Relaxed structures: In0.125Al0.875Sb/GaSb on GaSb(001)

Each layer is strained to the substrate's lattice, and an alloy is one quasirandom cell.

A superlattice of the two layers (Al20Ga24In4Sb48), relaxed in r2SCAN:
96
Lattice="8.6394 0 0 0 8.6394 0 0 0 37.2407" pbc="T T T"
Al 0.024 4.338 0.803
Al 4.299 4.336 0.811
In 0.026 8.625 0.805
Al 4.295 8.624 0.806
Sb 6.484 4.409 2.314
Sb 2.159 4.322 2.405
Sb 6.396 8.55 2.391
Sb 2.244 0.001 2.483
Al 2.172 2.179 3.994
In 6.47 2.179 3.98
Al 2.171 6.464 3.996
Al 6.469 6.46 3.991
Sb 8.638 6.478 5.542
Sb 0.08 2.161 5.615
Sb 4.24 2.168 5.634
Sb 4.322 6.467 5.56
Al 0.011 4.335 7.131
Al 4.311 4.334 7.134
Al 0.01 8.623 7.13
Al 4.31 8.622 7.132
Sb 6.479 -0.001 8.681
Sb 2.17 4.329 8.682
Sb 6.471 4.32 8.666
Sb 2.16 8.63 8.697
Al 2.175 2.17 10.232
Al 6.464 2.169 10.233
Al 2.175 6.47 10.23
Al 6.462 6.47 10.231
Sb 0.001 2.239 11.749
Sb 0.009 6.399 11.729
Sb 4.318 2.158 11.821
Sb 4.308 6.481 11.803
Al 0.019 4.331 13.369
Al 4.304 4.33 13.367
In 0.021 8.628 13.383
Al 4.301 8.628 13.372
Sb 6.481 4.403 14.88
Sb 2.163 4.32 14.959
Sb 6.391 8.554 14.971
Sb 2.25 0.003 15.05
Al 2.178 2.183 16.559
In 6.465 2.184 16.557
Al 2.176 6.458 16.556
Al 6.464 6.453 16.558
Sb 0.002 6.475 18.094
Sb 4.318 6.453 18.13
Sb 0.083 2.163 18.173
Sb 4.239 2.18 18.209
Ga 0.014 4.338 19.668
Ga 4.306 4.336 19.714
Ga 0.014 8.62 19.661
Ga 4.306 8.618 19.667
Sb 2.149 4.34 21.229
Sb 6.49 4.322 21.196
Sb 2.158 8.617 21.21
Sb 6.481 8.636 21.178
Ga 2.156 2.155 22.719
Ga 6.483 2.155 22.714
Ga 6.483 6.483 22.72
Ga 2.155 6.484 22.761
Sb 4.321 2.159 24.245
Sb 8.638 2.157 24.25
Sb 4.329 6.481 24.26
Sb 8.629 6.482 24.266
Ga 4.322 0.003 25.781
Ga 8.636 0.003 25.782
Ga 4.322 4.317 25.781
Ga 8.637 4.316 25.782
Sb 2.157 0.001 27.302
Sb 6.482 0.002 27.305
Sb 2.159 4.319 27.307
Sb 6.48 4.318 27.311
Ga 2.155 2.156 28.832
Ga 6.483 2.156 28.831
Ga 2.155 6.484 28.832
Ga 6.483 6.484 28.831
Sb 4.322 2.148 30.344
Sb 4.32 6.492 30.349
Sb 8.636 2.159 30.363
Sb 8.638 6.482 30.367
Ga 4.323 4.317 31.841
Ga 4.323 0.004 31.892
Ga 8.635 0.004 31.897
Ga 8.635 4.317 31.891
Sb 2.162 0.012 33.415
Sb 6.476 0.002 33.432
Sb 2.183 4.31 33.376
Sb 6.455 4.319 33.394
Ga 2.181 2.179 34.939
Ga 6.457 2.178 34.944
Ga 2.181 6.464 34.892
Ga 6.457 6.463 34.94
Sb 0.002 2.243 36.43
Sb 0.022 6.399 36.394
Sb 4.316 2.163 36.514
Sb 4.294 6.477 36.477
